Relaxed structures from a DFT study of these cases:
- Ge on Zn's site with added H near the interface of amorphous HfO2 on amorphous InGaZn4O7
- Ge on Zn's site near the interface of amorphous HfO2 on amorphous InGaZn4O7

They can include metastable forms and reference structures, such as a clean host or a free molecule. Learned potentials proposed many of the starting structures, and made any amorphous part.

A periodic cell (Ga11GeHf40In11O157Zn43, charge +2), relaxed in r2SCAN:
263
Lattice="11 0 0 0 11 0 0 0 26.5684" pbc="T T T"
O 4.419 8.617 0.071
O 2.974 6.473 0.618
O 10.959 7.127 0.561
In 1.487 2.55 0.846
O 6.784 8.988 0.908
O 9.724 9.503 0.907
Zn 0.138 10.821 1.042
Zn 7.329 7.125 1.114
O 6.172 5.558 1.312
O 1.887 10.002 1.331
Zn 2.871 8.391 1.35
O 5.18 0.001 1.501
Zn 5.88 1.826 1.461
O 1.311 4.512 1.475
In 7.991 10.539 1.58
Zn 4.404 5.991 1.944
O 10.853 1.601 2.013
Zn 3.325 0.08 2.112
Zn 10.162 7.927 2.199
O 7.782 1.474 2.283
O 2.615 1.869 2.481
Zn 5.545 9.196 2.482
O 5.362 3.273 2.612
O 8.883 4.145 2.681
Zn 6.908 4.377 2.702
Ga 9.286 2.381 2.757
O 8.408 7.262 2.798
O 4.252 7.836 2.79
Zn 1.453 5.2 3.235
O 3.432 5.476 3.635
O 7.046 9.983 3.589
Zn 0.963 1.849 3.714
O 0.085 6.511 3.682
In 3.701 3.231 3.766
O 10.247 9.173 3.949
O 3.974 10.559 3.967
In 9.02 5.709 4.138
Zn 5.756 0.218 4.419
O 1.687 3.542 4.449
Zn 8.171 8.657 4.419
O 9.926 1.879 4.501
Ga 3.688 7.159 4.483
O 7.062 4.874 4.634
O 2.186 8.345 4.59
Zn 10.087 10.947 4.707
Ga 0.396 7.949 4.805
O 1.267 0.32 5.094
O 4.977 2.056 5.069
Ga 2.724 10.046 5.153
Zn 6.315 3.365 5.486
O 8.218 7.202 5.694
O 5.011 7.419 5.719
Zn 0.975 4.654 5.941
O 9.982 4.947 5.897
Zn 9.499 3.046 6.091
Zn 6.48 6.157 6.067
O 8.883 10.463 6.151
O 5.977 10.839 6.42
O 2.221 6.018 6.463
O 0.026 7.931 6.601
Ga 1.158 1.34 6.654
Zn 4.627 1.28 6.801
O 7.72 2.427 6.768
Zn 5.295 8.983 6.845
O 0.375 2.953 6.941
O 5.354 4.553 6.901
O 3.304 9.595 6.867
Ga 7.639 0.516 6.979
In 9.42 6.557 7.342
Zn 10.135 9.557 7.347
O 2.807 1.187 7.486
Zn 3.695 5.307 7.475
Zn 1.834 7.495 7.709
O 0.189 0.204 7.752
O 7.639 5.519 8.057
In 6.585 3.657 8.427
Ga 2.609 10.432 8.443
O 5.22 2.043 8.523
O 6.276 8.332 8.468
Zn 0.627 3.89 8.693
O 7.636 0.255 8.801
O 10.771 5.655 8.756
O 9.362 8.391 8.768
O 2.582 4.087 8.908
O 3.498 6.859 8.944
O 1.49 9.006 8.91
Zn 3.304 2.312 9.2
Ga 0.189 0.909 9.458
O 4.191 10.311 9.534
Zn 5.738 0.535 9.599
In 6.682 6.466 9.646
Zn 4.526 8.38 9.628
O 10.706 2.603 9.821
In 7.662 9.332 9.848
O 1.974 0.672 9.922
O 5.343 4.859 10.079
In 10.868 8.932 10.277
O 7.362 3.083 10.438
In 3.248 5.387 10.445
O 9.995 10.895 10.372
Zn 8.218 1.308 10.497
Ga 10.335 5.896 10.488
O 8.475 6.134 10.875
O 0.839 7.077 11.012
O 6.002 7.958 10.997
O 4.022 2.072 11.072
O 6.799 10.93 11.174
Zn 5.571 3.312 11.371
O 8.954 8.819 11.508
In 3.278 10.948 11.471
Zn 8.41 4.262 11.615
O 10.415 4.537 11.716
Zn 10.761 2.59 11.772
O 3.62 8.897 11.829
O 1.208 9.573 11.967
O 2.151 4.48 12.104
Ge 2.078 7.965 12.106
O 3.595 6.558 12.231
O 9.096 1.585 12.337
Zn 2.628 2.618 12.274
Zn 9.386 10.598 12.262
Zn 8.27 7.341 12.551
Ga 5.027 7.753 12.621
O 1.02 1.667 12.934
Zn 6.315 10.901 13.05
Zn 0.553 5.385 13.104
O 5.157 3.95 13.186
O 4.345 0.359 13.283
O 6.534 6.957 13.443
O 8.228 4.123 13.552
Zn 3.475 4.98 13.579
O 1.457 7.263 13.622
O 9.638 6.621 13.818
Zn 0.938 10.795 13.754
O 6.664 1.684 13.913
Ga 8.387 2.304 13.942
O 10.133 9.954 13.91
Zn 6.5 5.026 14.003
O 3.017 2.822 14.253
O 7.138 9.606 14.273
Zn 10.71 8.13 14.351
O 4.512 8.261 14.498
O 10.968 4.217 14.617
Hf 4.913 2.252 14.727
O 2.153 9.687 14.881
Zn 4.065 10.229 14.868
Hf 1.16 2.616 14.98
O 9.425 1.522 15.245
Hf 9.294 5.226 15.313
O 3.029 5.675 15.35
Hf 8.74 10.27 15.432
Hf 2.582 7.664 15.457
Hf 6.536 7.834 15.502
O 0.997 0.813 15.619
O 7.293 5.879 15.624
O 5.122 3.769 16.011
O 4.733 0.718 16.068
O 0.667 7.714 16.075
O 8.465 8.306 16.096
O 8.213 3.712 16.188
O 7.55 0.467 16.542
O 10.335 9.864 16.602
O 1.896 3.282 16.734
O 5.314 6.609 16.903
O 5.842 9.128 16.942
Hf 1.359 10.28 16.923
Hf 3.383 4.667 17.14
O 9.786 5.969 17.089
O 2.969 8.814 17.106
Hf 8.774 2.054 17.25
Hf 6.648 4.708 17.378
Hf 10.193 7.938 17.515
Hf 5.863 0.098 17.692
O 2.007 0.706 18.098
O 10.267 3.474 18.063
O 2.957 6.299 18.247
Hf 4.503 7.938 18.18
O 10.22 0.956 18.26
O 7.28 2.908 18.333
Hf 0.934 2.304 18.511
O 4.907 4.316 18.469
O 0.523 9.253 18.625
O 7.689 5.835 18.714
O 8.819 8.667 18.897
O 7.518 0.339 18.998
O 4.756 9.898 18.97
O 2.333 3.857 19.129
O 5.113 1.519 19.188
Hf 9.583 5.11 19.172
O 0.191 6.7 19.172
Hf 9.344 10.62 19.601
O 5.649 7.423 19.805
Hf 4.205 3.268 20.075
Hf 1.8 5.681 20.082
Hf 7.229 2.039 20.346
Hf 7.686 7.7 20.28
O 8.668 3.667 20.394
O 0.658 2.028 20.494
Hf 1.15 8.877 20.453
Hf 4.396 0.018 20.566
O 2.745 7.568 20.602
O 2.435 10.385 20.626
O 10.966 4.673 20.734
O 9.009 1.167 20.831
O 8.986 6.407 20.923
O 10.884 10.39 21.037
O 5.902 3.465 21.09
O 3.373 1.727 21.178
O 3.525 4.965 21.181
O 8.358 9.536 21.26
O 6.191 0.551 21.428
Hf 10.044 2.779 21.574
Hf 4.711 7.397 21.667
Hf 1.613 0.812 21.889
O 4.749 9.463 21.864
O 10.979 7.981 22.032
O 6.737 7.987 22.138
O 1.403 5.928 22.305
Hf 10.195 5.927 22.492
O 7.837 2.558 22.643
O 5.734 5.9 22.617
Hf 6.639 10.042 22.694
O 1.688 3.162 22.888
Hf 9.951 9.885 22.878
O 10.84 1.171 22.95
Hf 6.53 4.092 22.982
O 1.552 9.73 23.015
Hf 2.896 4.611 23.123
O 10.297 3.975 23.212
O 3.586 7.36 23.349
O 8.27 5.504 23.438
Hf 1.55 7.696 23.468
O 8.319 10.906 23.529
O 4.606 3.488 23.615
O 2.407 0.966 23.805
O 8.879 8.273 23.765
Hf 7.131 7.104 24.098
O 5.741 0.621 24.227
Hf 0.511 2.476 24.518
O 10.958 6.737 24.478
O 6.106 8.923 24.474
Hf 7.758 1.509 24.639
O 2.444 5.699 24.8
O 10.763 9.727 24.796
Hf 4.081 1.894 24.869
Zn 9.13 4.158 24.912
O 7.181 3.583 24.965
O 9.54 2.115 25.113
Hf 1.852 10.434 25.054
O 5.623 6.116 25.229
O 2.135 8.405 25.289
Hf 3.93 7.151 25.436
O 2.393 2.956 25.549
O 10.98 4.128 25.746
Hf 9.859 8.121 25.665
O 3.686 0.047 25.782
O 8.189 7.036 25.914
Hf 5.585 10.199 26.045
O 0.825 0.925 26.051
O 7.322 0.378 26.287
Zn 5.926 4.412 26.27
O 5.109 2.626 26.398
Hf 1.101 5.665 26.395

A periodic cell (Ga11GeHf40In11O157Zn43, charge +2), relaxed in r2SCAN:
263
Lattice="11 0 0 0 11 0 0 0 26.5684" pbc="T T T"
O 4.384 8.605 0.137
O 10.95 7.107 0.546
O 2.948 6.463 0.654
In 1.514 2.498 0.844
O 6.764 8.958 0.935
O 9.722 9.487 0.88
Zn 0.162 10.779 1.048
Zn 7.329 7.099 1.108
O 6.177 5.527 1.314
Zn 5.918 1.785 1.432
O 1.294 4.458 1.463
Zn 2.86 8.354 1.455
O 1.868 9.957 1.477
O 5.182 10.973 1.52
In 7.99 10.501 1.577
O 10.892 1.562 2.012
Zn 4.434 6.015 1.959
Zn 3.338 0.044 2.143
Zn 10.185 7.921 2.17
O 7.826 1.436 2.274
O 2.653 1.843 2.475
Zn 5.527 9.155 2.53
O 8.933 4.122 2.628
Ga 9.325 2.356 2.726
O 5.461 3.187 2.651
Zn 6.957 4.353 2.676
O 8.438 7.235 2.767
O 4.243 7.789 2.876
Zn 1.498 5.17 3.198
O 3.476 5.394 3.59
O 0.137 6.507 3.639
O 7.059 9.962 3.599
Zn 0.998 1.821 3.714
In 3.755 3.193 3.74
O 10.252 9.166 3.916
O 4.028 10.554 3.997
In 9.09 5.68 4.086
Zn 5.803 0.226 4.432
O 1.736 3.507 4.42
Zn 8.196 8.618 4.361
O 9.952 1.868 4.477
O 7.149 4.845 4.612
Ga 3.617 7.027 4.593
O 2.199 8.359 4.551
Zn 10.111 10.939 4.673
Ga 0.419 7.957 4.759
O 1.303 0.289 5.105
O 5.015 2.033 5.088
Ga 2.764 10.02 5.147
Zn 6.38 3.335 5.434
O 8.301 7.188 5.642
O 5.057 7.346 5.718
O 10.083 4.941 5.843
Zn 1.069 4.658 5.871
Zn 6.565 6.126 6.038
Zn 9.551 3.047 6.056
O 2.388 6.104 6.158
O 8.979 10.483 6.172
O 6.031 10.841 6.452
O 0.119 7.937 6.578
Ga 1.212 1.302 6.661
Zn 4.697 1.309 6.835
O 7.768 2.426 6.766
O 5.404 4.475 6.85
Zn 5.367 8.949 6.767
O 0.429 2.922 6.867
O 3.328 9.491 6.869
Ga 7.713 0.518 6.972
Zn 3.755 5.315 7.32
In 9.51 6.558 7.272
Zn 10.227 9.568 7.357
O 2.87 1.111 7.5
Zn 2.021 7.614 7.526
O 0.284 0.207 7.827
O 7.713 5.505 7.938
In 6.606 3.665 8.409
O 6.334 8.347 8.385
Ga 2.71 10.397 8.463
O 5.231 2.006 8.626
Zn 0.657 3.866 8.59
O 2.598 4.121 8.608
O 10.75 5.574 8.697
O 7.741 0.277 8.798
O 3.505 6.792 8.755
O 9.411 8.399 8.75
O 1.554 9.008 8.883
Zn 3.3 2.361 9.179
Ga 0.386 0.923 9.525
In 6.859 6.524 9.528
Zn 5.778 0.423 9.561
Zn 4.598 8.202 9.56
O 4.24 10.155 9.622
O 10.846 2.61 9.827
In 7.725 9.345 9.832
O 2.192 0.733 10.027
O 5.483 5.01 9.959
In 10.942 8.941 10.247
In 3.361 5.26 10.264
O 7.35 3.15 10.445
Ga 10.318 5.802 10.422
Zn 8.191 1.379 10.482
O 10.259 10.906 10.494
O 8.513 6.111 10.862
O 6.231 8.017 10.905
O 3.686 3.166 10.963
O 0.534 7.089 11.025
O 6.896 10.994 11.127
Zn 5.588 3.557 11.366
O 3.736 7.471 11.538
O 9.014 8.875 11.501
In 3.287 10.597 11.553
Zn 8.413 4.283 11.659
O 10.459 4.511 11.739
Zn 10.723 2.575 11.773
O 1.667 9.279 11.828
Ge 2.01 7.477 12.024
O 2.271 5.497 12.144
O 9.045 1.615 12.32
Zn 2.66 2.426 12.348
Zn 9.415 10.643 12.256
Zn 8.33 7.382 12.506
Ga 5.262 8.008 12.57
O 4.825 9.783 12.712
O 0.943 1.763 13.021
Zn 6.447 10.874 12.997
O 3.796 1.019 13.124
O 5.126 4.094 13.201
Zn 0.325 5.512 13.201
O 6.593 7.029 13.418
O 8.188 4.148 13.571
Zn 3.415 5.011 13.702
O 1.429 7.314 13.691
O 6.552 1.696 13.825
O 9.647 6.654 13.838
Ga 8.294 2.325 13.925
O 10.212 10.02 13.893
Zn 0.953 10.951 13.924
Zn 6.491 5.11 14.009
O 2.857 3.179 14.259
O 7.204 9.611 14.3
Zn 10.71 8.196 14.386
Hf 4.781 2.287 14.628
Zn 4.132 10.253 14.615
O 10.881 4.303 14.696
O 4.518 8.13 14.651
O 2.217 9.8 14.886
Hf 1.075 2.737 15.038
O 9.374 1.564 15.208
Hf 9.239 5.312 15.416
O 3.002 5.767 15.445
Hf 8.766 10.316 15.43
Hf 2.599 7.756 15.453
Hf 6.523 7.871 15.538
O 7.252 5.918 15.636
O 0.993 0.917 15.707
O 4.738 0.688 15.907
O 5.028 3.763 16.003
O 0.655 7.813 16.103
O 8.514 8.323 16.101
O 8.188 3.764 16.213
O 7.543 0.486 16.531
O 10.343 9.947 16.6
O 1.845 3.347 16.788
O 5.34 6.593 16.994
O 5.867 9.142 16.975
Hf 1.38 10.336 16.969
Hf 8.745 2.087 17.248
Hf 3.353 4.697 17.178
O 9.798 6.026 17.176
O 2.93 8.828 17.166
Hf 6.582 4.71 17.394
Hf 10.192 8.015 17.529
Hf 5.834 0.121 17.658
O 2.007 0.761 18.146
O 10.233 3.513 18.058
Hf 4.486 7.939 18.209
O 10.173 1.005 18.278
O 7.223 2.87 18.315
O 2.973 6.308 18.345
Hf 0.893 2.34 18.544
O 4.872 4.291 18.493
O 0.444 9.374 18.642
O 7.644 5.787 18.721
O 8.785 8.674 18.908
O 4.73 9.917 18.945
O 7.471 0.302 18.99
O 5.077 1.515 19.183
O 2.297 3.865 19.182
Hf 9.531 5.123 19.211
O 0.25 6.849 19.286
Hf 9.329 10.623 19.593
O 5.632 7.452 19.836
Hf 4.167 3.256 20.1
Hf 1.795 5.695 20.132
Hf 7.18 2.006 20.326
Hf 7.657 7.741 20.321
O 8.631 3.644 20.368
Hf 1.081 8.816 20.439
O 0.603 2.027 20.517
O 2.388 10.351 20.597
Hf 4.343 10.997 20.552
O 10.921 4.69 20.742
O 2.72 7.577 20.68
O 8.958 1.145 20.836
O 8.945 6.414 20.932
O 5.878 3.439 21.1
O 10.85 10.367 21.051
O 3.323 1.705 21.167
O 3.53 4.977 21.212
O 8.328 9.537 21.269
O 6.141 0.545 21.428
Hf 9.98 2.761 21.593
Hf 4.681 7.389 21.694
Hf 1.572 0.769 21.867
O 4.698 9.462 21.877
O 10.939 7.972 22.055
O 6.697 8.007 22.175
O 1.381 5.914 22.327
Hf 10.172 5.921 22.505
O 5.739 5.893 22.634
O 7.843 2.554 22.652
Hf 6.565 10.062 22.732
O 1.679 3.18 22.916
Hf 9.897 9.873 22.876
O 10.815 1.155 22.957
Hf 6.518 4.077 22.982
O 1.56 9.714 22.997
O 10.273 3.959 23.215
Hf 2.893 4.615 23.154
O 8.254 5.494 23.449
O 3.572 7.319 23.378
Hf 1.536 7.692 23.464
O 8.275 10.895 23.544
O 4.599 3.474 23.624
O 2.403 0.955 23.774
O 8.842 8.262 23.774
Hf 7.096 7.091 24.109
O 5.715 0.596 24.224
Hf 0.497 2.469 24.515
O 10.943 6.725 24.471
O 6.05 8.901 24.509
Hf 7.741 1.5 24.661
O 2.434 5.682 24.838
O 10.754 9.701 24.77
Hf 4.064 1.873 24.863
Zn 9.11 4.151 24.918
O 7.16 3.569 24.969
Hf 1.835 10.424 25.006
O 9.522 2.096 25.124
O 5.591 6.109 25.253
O 2.128 8.408 25.283
O 2.381 2.931 25.547
Hf 3.9 7.152 25.477
O 10.958 4.115 25.735
Hf 9.844 8.102 25.653
O 3.655 0.028 25.788
O 8.177 7.012 25.913
O 0.822 0.889 26.044
Hf 5.547 10.173 26.082
O 7.284 0.368 26.303
Zn 5.895 4.394 26.268
O 5.09 2.602 26.401
Hf 1.085 5.633 26.407

A periodic cell (Ga11GeHf40In11O157Zn43, charge +2), relaxed in r2SCAN:
263
Lattice="11 0 0 0 11 0 0 0 26.5684" pbc="T T T"
O 4.391 8.615 0.122
O 2.949 6.477 0.642
O 10.952 7.125 0.556
In 1.507 2.523 0.833
O 6.773 8.977 0.914
O 9.717 9.505 0.886
Zn 0.154 10.801 1.041
Zn 7.331 7.117 1.109
O 6.171 5.555 1.316
Zn 5.902 1.802 1.435
Zn 2.849 8.375 1.416
O 1.304 4.481 1.465
O 1.857 9.974 1.477
O 5.172 10.986 1.53
In 7.987 10.525 1.579
O 10.875 1.587 2.009
Zn 4.417 6.022 1.951
Zn 3.325 0.058 2.151
Zn 10.167 7.939 2.175
O 7.81 1.455 2.3
O 2.639 1.865 2.471
Zn 5.534 9.159 2.496
O 5.424 3.235 2.616
Ga 9.313 2.379 2.738
O 8.912 4.144 2.656
Zn 6.939 4.374 2.679
O 8.424 7.261 2.784
O 4.234 7.816 2.85
Zn 1.472 5.181 3.21
O 3.451 5.433 3.605
O 7.041 9.968 3.582
Zn 0.992 1.846 3.704
In 3.736 3.223 3.733
O 0.113 6.509 3.661
O 10.25 9.179 3.918
O 3.986 10.584 4.016
In 9.059 5.707 4.11
Zn 5.78 0.239 4.389
O 1.72 3.528 4.439
Zn 8.187 8.657 4.394
O 9.961 1.899 4.489
O 7.107 4.885 4.614
Ga 3.633 7.079 4.553
O 2.19 8.359 4.58
Zn 10.116 10.965 4.652
Ga 0.404 7.962 4.765
O 1.271 0.311 5.097
O 5.013 2.068 5.052
Ga 2.73 10.039 5.169
Zn 6.354 3.373 5.443
O 8.266 7.205 5.67
O 5.028 7.393 5.712
Zn 1.044 4.676 5.905
O 10.048 4.962 5.878
Zn 6.523 6.165 6.042
Zn 9.553 3.063 6.075
O 8.889 10.481 6.078
O 2.344 6.083 6.273
O 5.987 10.85 6.407
O 0.084 7.963 6.579
Ga 1.183 1.339 6.65
O 7.758 2.444 6.737
Zn 4.654 1.312 6.777
Zn 5.336 8.988 6.762
Ga 7.663 0.533 6.933
O 0.436 2.973 6.934
O 5.395 4.543 6.88
O 3.267 9.507 6.9
In 9.473 6.566 7.305
Zn 10.138 9.59 7.258
Zn 3.739 5.334 7.407
O 2.845 1.152 7.458
Zn 1.993 7.652 7.532
O 0.188 0.228 7.757
O 7.691 5.516 8.024
In 6.632 3.655 8.389
O 6.311 8.337 8.374
O 5.246 2.048 8.509
Ga 2.654 10.45 8.49
Zn 0.65 3.913 8.685
O 9.323 8.425 8.672
O 7.711 0.282 8.75
O 10.781 5.669 8.758
O 3.526 6.867 8.789
O 2.605 4.139 8.877
O 1.532 9.017 8.927
Zn 3.326 2.359 9.194
Ga 0.272 0.957 9.457
Zn 4.587 8.339 9.503
Zn 5.771 0.548 9.576
In 6.752 6.476 9.604
O 4.219 10.262 9.603
O 10.704 2.629 9.816
In 7.632 9.357 9.803
O 2.057 0.739 9.906
O 5.369 4.934 10.091
In 10.809 8.962 10.104
Zn 8.268 1.363 10.438
O 7.386 3.137 10.404
In 3.32 5.486 10.382
O 10.147 10.919 10.424
Ga 10.316 5.902 10.479
O 8.488 6.137 10.88
O 6.059 7.996 10.892
O 6.906 0.008 11.098
O 4.045 2.175 11.053
O 0.619 7.225 11.054
Zn 5.591 3.368 11.361
O 8.964 8.863 11.444
In 3.416 0.047 11.526
Zn 8.437 4.275 11.623
O 10.494 4.57 11.726
O 3.537 7.359 11.693
Zn 10.745 2.607 11.776
O 1.697 9.677 11.961
O 2.392 4.753 12.148
Ge 1.921 7.954 12.077
Zn 9.424 10.62 12.249
O 9.074 1.603 12.313
Zn 2.711 2.713 12.399
Zn 8.309 7.399 12.536
Ga 5.165 8.04 12.61
O 4.779 9.838 12.616
O 1.007 1.832 12.983
Zn 6.458 10.828 12.976
Zn 0.558 5.421 13.145
O 5.155 4.011 13.182
O 6.547 7.03 13.385
O 3.675 0.964 13.462
O 8.204 4.117 13.534
O 1.47 7.237 13.613
O 6.556 1.64 13.824
Zn 3.521 4.985 13.784
O 9.629 6.651 13.815
Zn 1.033 10.936 13.814
Ga 8.294 2.29 13.906
Zn 6.503 5.096 13.949
O 10.248 9.983 13.864
O 7.247 9.586 14.267
O 2.919 3.179 14.401
Zn 10.693 8.146 14.409
O 10.937 4.297 14.644
O 4.517 8.168 14.596
Zn 4.068 10.289 14.587
Hf 4.803 2.233 14.7
O 2.177 9.725 14.902
Hf 1.106 2.705 15.031
O 9.377 1.535 15.196
Hf 9.26 5.272 15.338
Hf 8.802 10.299 15.418
O 3.03 5.767 15.454
Hf 2.61 7.744 15.484
Hf 6.546 7.856 15.523
O 7.261 5.898 15.586
O 1.008 0.873 15.656
O 4.768 0.675 16.009
O 5.047 3.781 16.033
O 0.665 7.715 16.074
O 8.515 8.312 16.097
O 8.19 3.735 16.176
O 7.578 0.437 16.546
O 10.379 9.884 16.586
O 1.81 3.34 16.817
O 5.363 6.597 16.97
O 5.883 9.114 16.98
Hf 1.388 10.321 16.951
O 9.774 5.987 17.112
Hf 8.751 2.074 17.235
Hf 3.355 4.669 17.184
O 2.952 8.811 17.168
Hf 6.597 4.708 17.365
Hf 10.21 7.956 17.523
Hf 5.859 0.086 17.673
O 2.002 0.749 18.134
O 10.219 3.484 18.067
Hf 4.512 7.928 18.207
O 10.187 0.968 18.258
O 7.243 2.875 18.307
O 2.982 6.297 18.334
Hf 0.895 2.327 18.539
O 4.888 4.303 18.499
O 0.516 9.285 18.629
O 7.662 5.803 18.707
O 8.82 8.665 18.908
O 7.485 0.31 19.007
O 4.744 9.902 18.965
O 5.101 1.518 19.2
O 2.308 3.858 19.189
Hf 9.546 5.12 19.185
O 0.194 6.726 19.202
Hf 9.323 10.624 19.597
O 5.641 7.431 19.837
Hf 4.184 3.267 20.101
Hf 1.786 5.687 20.121
Hf 7.193 2.022 20.323
Hf 7.671 7.726 20.305
O 8.63 3.653 20.383
O 0.606 2.034 20.517
Hf 1.124 8.87 20.46
Hf 4.373 0.013 20.562
O 2.41 10.386 20.616
O 2.712 7.572 20.673
O 8.968 1.155 20.839
O 10.92 4.681 20.757
O 8.949 6.407 20.933
O 10.857 10.386 21.041
O 5.891 3.45 21.108
O 3.345 1.721 21.175
O 3.526 4.975 21.218
O 8.335 9.537 21.27
O 6.162 0.552 21.442
Hf 9.983 2.774 21.593
Hf 4.692 7.389 21.693
Hf 1.585 0.812 21.877
O 4.721 9.461 21.872
O 10.953 7.968 22.039
O 6.713 7.998 22.166
O 1.383 5.908 22.329
Hf 10.175 5.921 22.497
O 5.737 5.899 22.645
O 7.849 2.56 22.668
Hf 6.595 10.052 22.719
O 1.672 3.153 22.897
Hf 9.919 9.883 22.876
O 10.821 1.155 22.97
Hf 6.521 4.083 22.988
O 1.538 9.717 22.991
O 10.278 3.962 23.23
Hf 2.881 4.598 23.15
O 3.577 7.347 23.374
O 8.258 5.499 23.452
Hf 1.539 7.688 23.461
O 8.291 10.899 23.549
O 4.597 3.478 23.623
O 2.429 0.947 23.773
O 8.854 8.27 23.773
Hf 7.106 7.097 24.108
O 5.72 0.608 24.235
Hf 0.483 2.48 24.519
O 10.949 6.733 24.48
O 6.067 8.913 24.502
Hf 7.744 1.508 24.655
O 2.436 5.694 24.825
O 10.755 9.719 24.781
Hf 4.069 1.877 24.864
Zn 9.106 4.164 24.927
O 7.159 3.578 24.978
Hf 1.836 10.432 25.005
O 9.521 2.107 25.141
O 5.599 6.121 25.254
O 2.127 8.417 25.281
O 2.374 2.948 25.528
Hf 3.908 7.16 25.463
O 10.957 4.127 25.75
Hf 9.848 8.115 25.656
O 3.655 0.036 25.797
O 8.185 7.02 25.916
O 0.826 0.904 26.044
Hf 5.553 10.188 26.071
O 7.277 0.396 26.314
Zn 5.893 4.407 26.274
O 5.078 2.62 26.404
Hf 1.086 5.654 26.401
